Relaxed point defects in Ni9GaB8 (Cmcm)

Each is one defect in a periodic cell, named by the atoms that it adds and removes. Nearby atoms may have rearranged, and its site needn't be the most stable one. Unless it was free, the lattice is the bulk crystal's, which may come from another functional.

One interstitial H atom (B32Ga4HNi36), relaxed in r2SCAN with the lattice free:
73
Lattice="7.0899 0 0 -3.5449 -4.0304 10.6962 -14.1797 -16.1266 21.3905" pbc="T T T"
Ni 1.569 -1.37 2.681
Ni 5.527 -1.37 2.681
B 0.003 -1.785 4.087
Ni 3.548 -1.691 4.475
Ni -3.542 -4.03 5.356
B -2.035 -2.661 5.898
B 2.041 -2.661 5.898
Ni -1.351 -4.603 6.571
Ni 1.357 -4.603 6.571
B 0.003 -5.234 8.017
Ga -3.542 -4.774 8.017
B 0.003 -3.509 8.021
B 0.003 -6.275 9.423
Ni -1.353 -4.597 9.467
Ni 1.359 -4.597 9.467
Ni -3.542 -6.387 9.847
B -5.602 -6.663 10.156
B -1.482 -6.663 10.156
Ni -3.542 -4.032 10.698
B -2.036 -5.394 11.253
B 2.042 -5.394 11.253
Ni 0.003 -5.719 11.57
Ni -4.875 -7.497 11.906
Ni -2.209 -7.497 11.906
B -3.542 -5.769 11.993
Ni -5.53 -9.425 13.368
Ni -1.554 -9.425 13.368
B -3.542 -8.587 13.4
Ga 0.003 -7.34 13.372
B -3.542 -6.857 13.38
B -7.087 -9.842 14.778
Ni -4.897 -7.496 14.826
Ni -2.187 -7.496 14.826
Ni -3.542 -9.752 15.183
B -5.582 -9.437 15.497
B -1.501 -9.437 15.497
B -9.127 -10.723 16.593
B -5.046 -10.723 16.593
Ni -7.087 -10.408 16.907
Ni -8.442 -12.664 17.264
Ni -5.732 -12.664 17.264
B -3.542 -10.319 17.312
B -7.087 -13.303 18.71
Ga -10.632 -12.82 18.718
B -7.087 -11.574 18.69
Ni -9.075 -10.736 18.722
Ni -5.099 -10.736 18.722
B -7.087 -14.391 20.097
Ni -8.42 -12.663 20.184
Ni -5.754 -12.663 20.184
Ni -10.632 -14.441 20.52
B -12.67 -14.766 20.837
B -8.593 -14.766 20.837
Ni -10.632 -12.095 21.393
H -7.087 -12.095 21.393
B -9.147 -13.497 21.934
B -5.027 -13.497 21.934
Ni -7.087 -13.773 22.243
Ni -11.988 -15.563 22.623
Ni -9.275 -15.563 22.623
B -10.632 -13.885 22.667
B -10.632 -16.651 24.069
Ga -7.087 -15.386 24.073
B -10.632 -14.926 24.073
Ni -11.986 -15.557 25.519
Ni -9.278 -15.557 25.519
B -12.67 -17.499 26.192
B -8.593 -17.499 26.192
Ni -14.177 -16.13 26.734
Ni -14.177 -18.469 27.615
B -10.632 -18.375 28.003
Ni -16.156 -18.79 29.409
Ni -12.197 -18.79 29.409

One interstitial O atom (B48Ga6Ni54O), relaxed in r2SCAN with the lattice free:
109
Lattice="0.0041 8.0748 0 0 0 10.7222 10.6862 -12.1069 0" pbc="T T T"
Ni 7.133 -0.034 0.137
B 8.652 -9.446 0.548
B 5.06 -5.43 0.547
B 9.21 -5.399 0.532
B 1.523 -1.377 0.522
B 5.623 -1.398 0.549
B 2.046 2.666 0.518
Ni 7.145 -5.691 0.573
Ni 3.57 -1.687 0.821
Ni 0.02 2.348 0.847
Ni 9.384 -7.537 1.216
Ni 5.751 -3.5 1.194
Ni 8.55 -3.44 1.168
Ni 2.182 0.559 1.205
B 3.532 2.189 1.198
Ni 1.382 4.598 1.205
B 0.037 6.256 1.212
B 7.141 -1.868 1.264
Ni 4.903 0.554 1.25
Ni 8.734 -9.478 2.676
Ga 7.056 -7.638 2.676
O 7.382 -5.745 2.676
Ni 9.46 -5.255 2.676
Ni 4.735 -5.228 2.676
B 6.674 -4.57 2.676
Ga 3.456 -3.202 2.676
B 7.169 -2.911 2.676
Ni 1.561 -1.378 2.676
Ni 5.495 -1.446 2.676
B 3.542 -0.546 2.676
Ga 0.051 0.784 2.676
B 3.518 1.185 2.676
Ni 2.041 2.684 2.676
B 0.035 3.498 2.676
B 0.031 5.227 2.676
Ni 9.384 -7.537 4.136
B 7.141 -1.868 4.089
Ni 2.182 0.559 4.147
Ni 4.903 0.554 4.102
Ni 1.382 4.598 4.148
B 0.037 6.256 4.14
Ni 5.751 -3.5 4.159
Ni 8.55 -3.44 4.184
B 3.532 2.189 4.155
Ni 3.57 -1.687 4.531
Ni 0.02 2.348 4.505
B 8.652 -9.446 4.805
Ni 7.145 -5.691 4.779
B 5.06 -5.43 4.805
B 9.21 -5.399 4.82
B 1.523 -1.377 4.831
B 5.623 -1.398 4.804
B 2.046 2.666 4.834
Ni 7.133 -0.034 5.215
Ni 0.025 0.016 5.436
Ni 3.556 4.037 5.41
B 8.648 -6.7 5.896
B 5.076 -2.651 5.925
B 9.189 -2.645 5.932
B 1.52 1.378 5.93
B 5.624 1.365 5.895
B 2.064 5.421 5.925
Ni 7.131 -2.329 6.234
Ni 3.578 1.686 6.248
Ni 0.003 5.727 6.242
Ni 9.312 -8.627 6.58
Ni 5.752 -4.578 6.614
Ni 8.514 -4.569 6.626
B 3.571 -2.244 6.639
Ni 2.232 -0.56 6.597
Ni 4.956 -0.556 6.581
B 0.006 1.805 6.642
Ni 1.349 3.478 6.593
B 7.133 -6.327 6.665
B 10.679 -9.255 8.037
Ni 8.69 -6.696 8.037
B 7.13 -5.228 8.037
B 7.13 -3.494 8.037
Ni 5.143 -2.64 8.037
Ni 9.1 -2.615 8.037
B 3.588 -1.192 8.037
Ga 7.133 -0.714 8.037
B 3.581 0.53 8.037
Ni 1.577 1.379 8.037
Ni 5.582 1.376 8.037
Ga 3.566 3.322 8.037
B 0.007 4.572 8.037
Ni 2.011 5.412 8.037
Ga 0.023 7.356 8.037
B 7.133 -6.327 9.409
Ni 8.514 -4.569 9.448
B 3.571 -2.244 9.435
B 0.006 1.805 9.433
Ni 9.312 -8.627 9.494
Ni 5.752 -4.578 9.461
Ni 2.232 -0.56 9.477
Ni 4.956 -0.556 9.494
Ni 1.349 3.478 9.481
Ni 7.131 -2.329 9.841
Ni 3.578 1.686 9.826
Ni 0.003 5.727 9.833
B 5.076 -2.651 10.149
B 9.189 -2.645 10.143
B 1.52 1.378 10.144
B 2.064 5.421 10.15
B 8.648 -6.7 10.179
B 5.624 1.365 10.18
Ni 0.025 0.016 10.638
Ni 3.556 4.037 10.664

One interstitial C atom (B48CGa6Ni54), relaxed in r2SCAN with the lattice free:
109
Lattice="0 8.1029 0 0 0 10.7053 10.6458 -12.1544 0" pbc="T T T"
Ni 3.544 4.044 0.013
Ni 0.002 8.096 0.013
B 1.503 -1.387 0.547
B 2.043 2.665 0.547
B 8.609 -9.48 0.559
B 5.053 -5.434 0.556
B 9.139 -5.434 0.556
B 5.583 -1.378 0.559
Ni 7.096 -5.751 0.873
Ni 3.537 -1.706 0.888
Ni 0.009 2.346 0.888
Ni 9.288 -7.536 1.232
Ni 5.743 -3.494 1.232
Ni 8.449 -3.494 1.232
Ni 2.199 0.563 1.219
Ni 4.904 0.567 1.232
Ni 1.347 4.615 1.219
B 7.096 -1.763 1.284
B 3.547 2.253 1.268
B -0.001 6.304 1.268
Ni 8.656 -9.483 2.672
Ga 7.096 -7.373 2.672
Ni 5.108 -5.428 2.672
Ni 9.084 -5.428 2.672
B 7.096 -4.578 2.672
Ga 3.541 -3.34 2.672
B 7.096 -2.843 2.672
Ni 1.556 -1.379 2.672
Ni 5.536 -1.38 2.672
B 3.544 -0.526 2.672
Ga 0.005 0.712 2.672
B 3.544 1.201 2.672
Ni 1.99 2.673 2.672
B 0.002 3.526 2.672
B 0.002 5.253 2.672
Ni 9.288 -7.536 4.112
Ni 5.743 -3.494 4.112
Ni 8.449 -3.494 4.112
B 7.096 -1.763 4.06
Ni 2.199 0.563 4.125
Ni 4.904 0.567 4.112
B 3.547 2.253 4.076
Ni 1.347 4.615 4.125
B -0.001 6.304 4.076
Ni 7.096 -5.751 4.471
Ni 3.537 -1.706 4.456
Ni 0.009 2.346 4.456
B 8.609 -9.48 4.785
B 5.053 -5.434 4.788
B 9.139 -5.434 4.788
B 1.503 -1.387 4.797
B 5.583 -1.378 4.785
B 2.043 2.665 4.797
Ni 3.544 4.044 5.331
Ni 0.002 8.096 5.331
Ni 7.096 -8.093 5.367
B 8.617 -6.738 5.882
B 5.021 -2.663 5.862
B 9.17 -2.663 5.862
B 1.51 1.371 5.892
B 5.575 1.365 5.882
B 2.036 5.422 5.892
Ni 7.096 -2.387 6.092
Ni 3.541 1.7 6.212
Ni 0.005 5.751 6.212
Ni 9.345 -8.659 6.545
Ni 4.847 -0.556 6.545
B 7.096 -6.314 6.585
Ni 5.729 -4.65 6.56
Ni 8.462 -4.65 6.56
B 3.537 -2.254 6.594
Ni 2.174 -0.578 6.574
B 0.009 1.798 6.594
Ni 1.372 3.474 6.574
Ni 8.716 -6.716 8.025
B 7.096 -5.335 8.025
B 7.096 -3.692 8.025
Ni 5.047 -2.672 8.025
Ni 9.145 -2.672 8.025
C 7.096 -2.236 8.025
B 3.535 -1.208 8.025
Ga 7.096 -0.35 8.025
B 3.51 0.523 8.025
Ni 1.523 1.355 8.025
Ni 5.476 1.387 8.025
B 0.011 2.843 8.025
Ga 3.531 3.306 8.025
B 0.036 4.575 8.025
Ni 2.023 5.406 8.025
Ga 0.015 7.358 8.025
Ni 9.345 -8.659 9.504
B 7.096 -6.314 9.464
Ni 5.729 -4.65 9.489
Ni 8.462 -4.65 9.489
B 3.537 -2.254 9.455
Ni 2.174 -0.578 9.475
Ni 4.847 -0.556 9.504
B 0.009 1.798 9.455
Ni 1.372 3.474 9.475
Ni 3.541 1.7 9.837
Ni 0.005 5.751 9.837
Ni 7.096 -2.387 9.957
B 8.617 -6.738 10.167
B 5.021 -2.663 10.188
B 9.17 -2.663 10.188
B 1.51 1.371 10.157
B 5.575 1.365 10.167
B 2.036 5.422 10.157
Ni 7.096 -8.093 10.682

One interstitial He atom (B48Ga6HeNi54), relaxed in r2SCAN with the lattice free:
109
Lattice="-0.0182 8.065 0 0 0 10.7108 10.651 12.0736 0" pbc="T T T"
Ni 3.539 12.085 0.027
Ni 7.091 16.104 0.005
B 1.482 6.707 0.528
B 5.614 6.657 0.542
B 9.148 10.724 0.531
B 8.609 14.753 0.546
B 2.056 2.679 0.559
B 5.067 10.708 0.567
Ni 3.566 6.421 0.769
Ni 7.137 10.379 0.822
Ni 0.005 2.364 0.851
Ni 5.901 12.629 1.092
Ni 1.301 4.61 1.201
Ni 2.188 8.641 1.213
Ni 4.882 8.592 1.202
Ni 8.495 12.672 1.228
Ni 9.27 16.689 1.222
B 10.619 18.362 1.222
B 3.556 10.278 1.255
B 7.098 14.341 1.271
Ni 1.954 2.651 2.678
Ga 3.035 5.237 2.678
Ni 5.494 6.629 2.678
Ni 1.317 6.86 2.678
B 3.522 7.548 2.678
Ga 7.159 8.751 2.678
B 3.562 9.275 2.678
Ni 5.466 10.477 2.678
Ni 9.156 10.757 2.678
B 7.191 11.561 2.678
He 4.284 12.007 2.678
Ga 10.619 12.896 2.678
B 7.067 13.275 2.678
Ni 8.63 14.763 2.678
B 10.624 15.597 2.678
B 10.609 17.333 2.678
Ni 2.188 8.641 4.143
B 3.556 10.278 4.101
Ni 8.495 12.672 4.128
B 7.098 14.341 4.084
Ni 9.27 16.689 4.133
B 10.619 18.362 4.133
Ni 1.301 4.61 4.154
Ni 4.882 8.592 4.154
Ni 5.901 12.629 4.264
Ni 0.005 2.364 4.504
Ni 7.137 10.379 4.533
Ni 3.566 6.421 4.586
B 2.056 2.679 4.797
B 1.482 6.707 4.827
B 5.614 6.657 4.814
B 5.067 10.708 4.789
B 9.148 10.724 4.824
B 8.609 14.753 4.81
Ni 3.539 12.085 5.328
Ni 0.004 0.025 5.417
Ni 7.091 16.104 5.351
B 2.047 5.423 5.911
B 5.592 9.423 5.902
B 1.508 9.45 5.909
B 5.055 13.454 5.919
B 9.151 13.47 5.912
B 8.592 17.491 5.914
Ni -0.012 5.731 6.239
Ni 3.545 9.739 6.237
Ni 7.123 13.78 6.269
B 0.017 1.804 6.629
Ni 1.373 3.475 6.577
B 3.563 5.791 6.634
Ni 2.195 7.505 6.603
Ni 4.928 7.491 6.592
B 7.095 9.828 6.63
Ni 5.728 11.509 6.592
Ni 8.446 11.524 6.587
Ni 9.301 15.553 6.584
B 0.014 2.847 8.033
B 0 4.569 8.033
Ni 2.001 5.398 8.033
B 3.566 6.853 8.033
Ga -0.008 7.354 8.033
B 3.55 8.582 8.033
Ni 5.53 9.428 8.033
Ni 1.567 9.451 8.033
B 7.097 10.881 8.033
Ga 3.54 11.363 8.033
B 7.099 12.608 8.033
Ni 5.103 13.453 8.033
Ni 9.105 13.455 8.033
Ga 7.099 15.415 8.033
Ni 8.64 17.484 8.033
B 0.017 1.804 9.437
B 3.563 5.791 9.432
B 7.095 9.828 9.436
Ni 1.373 3.475 9.49
Ni 2.195 7.505 9.464
Ni 4.928 7.491 9.474
Ni 5.728 11.509 9.474
Ni 8.446 11.524 9.479
Ni 9.301 15.553 9.482
Ni -0.012 5.731 9.827
Ni 3.545 9.739 9.83
Ni 7.123 13.78 9.797
B 5.055 13.454 10.147
B 2.047 5.423 10.155
B 5.592 9.423 10.164
B 1.508 9.45 10.158
B 9.151 13.47 10.154
B 8.592 17.491 10.152
Ni 0.004 0.025 10.65

One interstitial Cu atom (B48CuGa6Ni54), relaxed in r2SCAN with the lattice free:
109
Lattice="0 8.1037 0.0331 0 0.0435 10.7399 10.6721 -12.1556 -0.0497" pbc="T T T"
Ni 7.107 -7.958 0.192
B 8.647 -9.414 0.51
B 5.014 -5.5 0.485
B 9.199 -5.5 0.485
B 1.506 -1.364 0.517
B 5.566 -1.31 0.543
B 2.035 2.688 0.534
Ni 10.667 -9.795 0.812
Ni 7.107 -5.608 0.78
Ni 3.546 -1.692 0.845
Ni 5.781 -3.444 1.15
Ni 8.433 -3.444 1.15
Ni 9.357 -7.52 1.181
Ni 2.177 0.585 1.207
Ni 4.857 0.583 1.214
Ni 1.365 4.637 1.224
B 7.107 -1.638 1.337
B 3.528 2.262 1.258
B 0.013 6.314 1.274
Ni 8.722 -9.464 2.627
Ga 7.107 -7.302 2.638
Ni 5.098 -5.393 2.617
Ni 9.115 -5.393 2.617
Ni 1.551 -1.355 2.649
B 7.107 -4.531 2.661
Ga 3.533 -3.305 2.651
B 7.107 -2.797 2.653
Ni 5.491 -1.361 2.66
B 3.527 -0.506 2.655
Ga 0.008 0.747 2.667
B 3.535 1.223 2.666
Ni 1.991 2.696 2.666
B 0.015 3.546 2.671
B 0.006 5.275 2.682
B 10.666 -5.833 4.033
B 7.107 -1.719 4.015
Ni 9.312 -7.508 4.076
Ni 5.73 -3.468 4.074
Ni 8.483 -3.468 4.074
Ni 2.192 0.588 4.106
Ni 4.902 0.596 4.109
B 3.547 2.271 4.066
Ni 1.349 4.64 4.123
Ni 10.666 -9.781 4.415
Ni 7.107 -5.691 4.416
Ni 3.547 -1.677 4.448
B 8.629 -9.47 4.744
B 5.053 -5.411 4.74
B 9.16 -5.411 4.74
B 1.497 -1.356 4.768
B 5.584 -1.366 4.777
B 2.044 2.696 4.785
Ni 7.107 -8.04 5.246
Ni 3.541 4.066 5.322
Ni 0 8.118 5.338
B 8.621 -6.715 5.837
B 5.066 -2.666 5.904
B 9.147 -2.666 5.904
B 1.51 1.406 5.874
B 5.592 1.389 5.87
B 2.031 5.458 5.891
Ni 7.107 -2.301 5.97
Ni 10.661 -6.397 6.165
Ni 3.552 1.707 6.199
Ni 9.312 -8.666 6.521
B 7.107 -6.27 6.53
Ni 5.702 -4.633 6.512
Ni 8.511 -4.633 6.512
Ni 2.18 -0.538 6.542
B 3.519 -2.213 6.552
Ni 4.901 -0.562 6.554
B 0.022 1.839 6.569
Ni 1.361 3.513 6.558
Ga 7.107 -0.755 7.906
B 10.659 -7.552 7.981
Ni 8.649 -6.745 7.95
B 7.107 -5.29 7.956
Ni 4.828 -2.733 8.012
Ni 9.385 -2.733 8.012
B 3.506 -1.172 8.006
B 3.554 0.552 8.015
Ni 1.572 1.412 8.022
Ni 5.564 1.359 7.983
B 0.035 2.88 8.023
Ga 3.491 3.306 8.006
Ni 1.969 5.464 8.038
Ga 0.05 7.358 8.022
Cu 7.107 -3.309 8.104
Ni 9.309 -8.641 9.41
B 7.107 -6.368 9.364
Ni 5.644 -4.716 9.448
Ni 8.569 -4.716 9.448
Ni 4.904 -0.538 9.443
B 3.517 -2.199 9.466
Ni 2.185 -0.527 9.484
B 0.024 1.853 9.482
Ni 1.356 3.525 9.501
Ni 3.54 1.717 9.837
Ni 0.001 5.769 9.854
Ni 7.107 -1.974 10.026
B 8.622 -6.743 10.118
B 5.07 -2.575 10.124
B 9.143 -2.575 10.124
B 1.51 1.428 10.176
B 5.591 1.36 10.151
B 2.031 5.48 10.193
B 7.107 -3.855 10.42
Ni 10.661 -4.01 10.716
Ni 3.552 4.094 10.75

One interstitial N atom (B48Ga6NNi54), relaxed in r2SCAN with the lattice free:
109
Lattice="-0.0103 8.0723 0 0 0 10.7104 10.6805 12.095 0" pbc="T T T"
Ni 0.001 8.051 0.033
Ni 3.544 12.088 0.023
B 2.054 2.645 0.548
B 1.499 6.675 0.548
B 5.604 6.682 0.532
B 5.065 10.71 0.542
B 8.629 14.743 0.527
B 9.17 10.692 0.55
Ni -0.004 2.333 0.873
Ni 3.548 6.368 0.891
Ni 7.115 10.383 0.852
Ni 1.342 4.582 1.219
Ni 2.211 8.621 1.214
Ni 4.931 8.617 1.219
Ni 5.757 12.635 1.221
Ni 8.485 12.632 1.224
Ni 9.303 16.674 1.211
B 3.555 10.302 1.258
B 7.112 14.364 1.265
B 10.667 18.359 1.263
Ga 0.003 0.701 2.66
Ni 1.999 2.648 2.66
Ga 3.556 4.724 2.66
Ni 1.547 6.689 2.66
Ni 5.573 6.672 2.66
B 3.56 7.532 2.66
Ga 7.123 8.772 2.66
B 3.563 9.254 2.66
Ni 5.122 10.713 2.66
Ni 9.096 10.695 2.66
B 7.112 11.551 2.66
B 7.119 13.284 2.66
Ni 8.658 14.747 2.66
B 10.671 15.586 2.66
B 10.662 17.309 2.66
Ni 1.342 4.582 4.1
Ni 2.211 8.621 4.105
Ni 4.931 8.617 4.1
B 3.555 10.302 4.062
Ni 5.757 12.635 4.099
Ni 8.485 12.632 4.095
B 7.112 14.364 4.054
Ni 9.303 16.674 4.108
B 10.667 18.359 4.056
Ni -0.004 2.333 4.446
Ni 3.548 6.368 4.428
Ni 7.115 10.383 4.467
B 2.054 2.645 4.771
B 1.499 6.675 4.772
B 5.604 6.682 4.787
B 5.065 10.71 4.777
B 9.17 10.692 4.769
B 8.629 14.743 4.792
Ni 0.001 8.051 5.286
Ni 3.544 12.088 5.296
Ni 7.113 8.069 5.422
B 2.032 5.389 5.866
B 1.513 9.43 5.863
B 5.593 9.418 5.882
B 5.015 13.486 5.853
B 9.196 13.46 5.883
B 8.624 17.494 5.882
Ni 7.124 13.758 6.018
Ni 3.547 9.752 6.19
Ni 10.668 17.795 6.17
B 0.036 1.81 6.548
Ni 1.373 3.456 6.547
B 3.521 5.839 6.548
Ni 4.83 7.524 6.538
Ni 5.726 11.498 6.54
Ni 8.498 11.52 6.536
Ni 2.165 7.489 6.55
B 7.118 9.867 6.59
Ni 9.336 15.544 6.581
B 0.038 2.822 8.015
B 0.025 4.552 8.015
Ni 2.047 5.359 8.015
B 3.505 6.877 8.015
Ga 0.077 7.232 8.015
B 3.524 8.61 8.015
Ni 1.531 9.415 8.015
Ni 5.548 9.418 8.015
B 7.11 10.872 8.015
Ga 3.531 11.323 8.015
B 7.458 12.549 8.015
Ni 9.458 13.281 8.015
Ni 4.875 13.44 8.015
N 6.75 13.755 8.015
Ga 7.189 15.621 8.015
Ni 8.731 17.525 8.015
B 7.118 9.867 9.439
Ni 9.336 15.544 9.449
B 0.036 1.81 9.481
Ni 1.373 3.456 9.483
B 3.521 5.839 9.482
Ni 2.165 7.489 9.479
Ni 4.83 7.524 9.492
Ni 5.726 11.498 9.489
Ni 8.498 11.52 9.493
Ni 3.547 9.752 9.84
Ni 10.668 17.795 9.86
Ni 7.124 13.758 10.011
B 5.593 9.418 10.148
B 9.196 13.46 10.147
B 8.624 17.494 10.148
B 2.032 5.389 10.164
B 1.513 9.43 10.166
B 5.015 13.486 10.176
Ni 7.113 8.069 10.608

One interstitial S atom (B48Ga6Ni54S), relaxed in r2SCAN with the lattice free:
109
Lattice="0.0062 8.0915 0 0 0 10.74 10.7429 -12.1291 -0.0001" pbc="T T T"
Ni 0.026 -0.003 0.048
Ni 3.575 4.045 0.097
B 8.691 -9.468 0.538
B 5.646 -1.378 0.548
B 5.101 -5.443 0.589
B 9.238 -5.424 0.563
B 1.52 -1.385 0.571
B 2.077 2.663 0.578
Ni 7.175 -5.747 0.878
Ni 3.592 -1.684 0.897
Ni 0.021 2.352 0.926
Ni 9.355 -7.519 1.245
Ni 2.238 0.558 1.243
Ni 4.971 0.556 1.227
Ni 1.348 4.609 1.239
Ni 5.785 -3.499 1.269
Ni 8.552 -3.502 1.255
B 7.177 -1.729 1.305
B 3.596 2.242 1.291
B 0.006 6.295 1.279
Ni 8.733 -9.476 2.68
B 10.744 -8.606 2.68
Ga 7.164 -7.362 2.681
B 10.736 -6.884 2.681
Ni 5.189 -5.457 2.681
Ni 9.174 -5.43 2.68
B 7.175 -4.576 2.681
Ga 3.576 -3.325 2.681
B 7.173 -2.839 2.679
Ni 1.565 -1.378 2.681
Ni 5.619 -1.367 2.68
B 3.592 -0.535 2.681
Ga 0.011 0.693 2.68
B 3.604 1.187 2.681
Ni 2.033 2.672 2.681
Ni 9.354 -7.519 4.116
Ni 5.785 -3.5 4.091
Ni 8.553 -3.503 4.103
B 7.177 -1.727 4.053
Ni 2.237 0.558 4.119
Ni 4.969 0.555 4.135
B 3.596 2.241 4.071
Ni 1.347 4.608 4.123
B 0.006 6.295 4.083
Ni 0.022 2.351 4.433
Ni 7.175 -5.747 4.486
Ni 3.591 -1.684 4.465
B 8.692 -9.468 4.821
B 5.102 -5.443 4.773
B 9.237 -5.425 4.799
B 1.519 -1.386 4.79
B 5.646 -1.379 4.812
B 2.077 2.664 4.783
Ni 0.025 -0.002 5.316
Ni 3.576 4.044 5.263
Ni 7.165 -8.073 5.453
B 8.703 -6.72 5.904
B 5.067 -2.663 5.897
B 9.305 -2.654 5.866
Ni 7.151 -2.444 5.945
B 1.554 1.366 5.881
B 5.644 1.387 5.909
B 2.069 5.426 5.877
Ni 3.577 1.701 6.17
Ni 0.026 5.736 6.187
Ni 9.539 -8.592 6.515
Ni 5.763 -4.626 6.527
B 0.077 1.868 6.542
B 7.173 -6.245 6.61
Ni 8.581 -4.646 6.559
B 3.551 -2.213 6.567
Ni 2.215 -0.572 6.569
Ni 4.904 -0.551 6.598
Ni 1.434 3.485 6.563
S 7.736 -2.215 8.045
Ni 1.524 1.34 8.05
Ni 8.744 -6.708 8.051
B 7.157 -5.235 8.051
B 6.642 -3.627 8.052
Ni 4.78 -2.854 8.051
Ni 9.7 -2.876 8.051
B 3.539 -1.204 8.051
Ga 6.886 -0.179 8.057
B 3.5 0.532 8.05
Ni 5.33 1.522 8.05
B 0.083 2.878 8.05
Ga 3.45 3.219 8.051
B 0.048 4.595 8.051
Ni 2.075 5.389 8.051
Ga 0.117 7.205 8.05
B 7.174 -6.241 9.493
Ni 8.585 -4.646 9.544
B 3.551 -2.213 9.535
Ni 2.214 -0.572 9.532
Ni 4.902 -0.55 9.504
Ni 1.433 3.485 9.537
Ni 9.538 -8.592 9.585
Ni 5.761 -4.628 9.575
B 0.078 1.867 9.56
Ni 3.578 1.701 9.932
Ni 0.026 5.737 9.913
B 8.704 -6.72 10.198
B 5.066 -2.662 10.205
B 9.305 -2.654 10.233
Ni 7.148 -2.444 10.15
B 1.554 1.367 10.22
B 5.645 1.389 10.193
B 2.069 5.425 10.223
Ni 7.166 -8.071 10.647

One interstitial Li atom (B48Ga6LiNi54), relaxed in r2SCAN with the lattice free:
109
Lattice="0 8.0818 -0.013 0 -0.017 10.7534 10.6338 -12.1227 0.0195" pbc="T T T"
B 9.131 -5.424 0.546
B 1.486 -1.381 0.509
B 5.618 -1.381 0.509
B 8.607 -9.465 0.552
B 5.059 -5.43 0.569
B 2.044 2.652 0.556
Ni 3.552 -1.574 0.677
Ni 7.102 -5.743 0.882
Ni 0.002 2.339 0.869
Ni 9.283 -7.523 1.219
Ni 5.76 -3.491 1.185
Ni 8.455 -3.482 1.213
Ni 2.165 0.554 1.244
Ni 4.939 0.554 1.244
Ni 1.343 4.59 1.172
B 0.002 6.277 1.243
B 7.102 -1.805 1.256
B 3.552 2.243 1.278
Ga 3.552 -3.151 2.328
Ni 8.662 -9.464 2.681
Ga 7.104 -7.361 2.683
B 10.631 -6.894 2.669
Ni 5.042 -5.384 2.701
Ni 9.075 -5.423 2.675
B 7.088 -4.578 2.683
B 7.107 -2.853 2.663
Ni 1.567 -1.414 2.651
Ni 5.537 -1.414 2.651
B 3.552 -0.588 2.657
Ga 0 0.721 2.67
B 3.552 1.139 2.66
Ni 2.062 2.698 2.688
B 0.016 3.504 2.67
Ni 9.275 -7.522 4.145
Ni 8.462 -3.481 4.138
B 7.103 -1.807 4.081
Ni 2.171 0.49 4.111
Ni 4.932 0.49 4.111
B 3.552 2.05 4.105
Ni 1.289 4.589 4.143
B 0.001 6.275 4.068
Ni 5.815 -3.493 4.156
Li 3.552 4.009 4.28
Ni 10.63 -9.794 4.494
Ni 7.107 -5.753 4.487
Ni 3.552 -1.78 4.479
B 8.607 -9.474 4.814
B 5.027 -5.478 4.827
B 9.131 -5.433 4.807
B 1.514 -1.42 4.813
B 5.59 -1.42 4.813
B 2.077 2.604 4.814
Ni 7.102 -0.024 5.335
Ni 0.002 8.058 5.322
B 8.612 -6.736 5.923
B 5.053 -2.678 5.921
B 9.126 -2.695 5.916
B 1.497 1.371 5.896
B 5.607 1.371 5.896
B 2.05 5.404 5.908
Ni 7.105 -2.359 6.248
Ni 3.552 1.717 6.203
Ni 10.633 -6.4 6.255
Ni 3.552 -3.934 6.325
B 10.624 -10.362 6.649
Ni 9.262 -8.682 6.597
B 7.114 -6.321 6.642
Ni 5.84 -4.633 6.57
Ni 8.476 -4.641 6.59
B 3.552 -2.057 6.648
Ni 2.17 -0.544 6.588
Ni 4.934 -0.544 6.588
Ni 1.264 3.449 6.557
Ni 1.952 5.431 8.045
Ga -0.001 7.327 8.042
B 10.623 -9.307 8.069
B 10.631 -7.58 8.059
Ni 8.652 -6.742 8.061
B 7.115 -5.266 8.063
B 7.107 -3.539 8.053
Ni 5.151 -2.651 8.058
Ni 9.085 -2.701 8.055
B 3.552 -1.132 8.069
Ga 7.105 -0.754 8.055
B 3.552 0.584 8.057
Ni 1.54 1.366 8.052
Ni 5.564 1.366 8.052
Ga 3.552 3.126 8.296
B 3.552 -2.249 9.417
B 10.632 -10.35 9.484
Ni 9.278 -8.676 9.524
B 7.105 -6.309 9.478
Ni 5.768 -4.626 9.533
Ni 8.46 -4.635 9.518
Ni 2.164 -0.551 9.49
Ni 4.94 -0.551 9.49
Ni 1.336 3.456 9.52
Ni 10.632 -6.411 9.868
Ni 7.105 -2.37 9.862
Ni 3.552 1.585 10.01
B 2.045 5.413 10.144
B 8.607 -6.73 10.195
B 5.059 -2.668 10.157
B 9.131 -2.689 10.188
B 1.486 1.365 10.21
B 5.618 1.365 10.21
Ni 10.624 -4.062 10.746
Ni 3.552 -4.049 10.69
Ni 7.113 -8.103 10.753
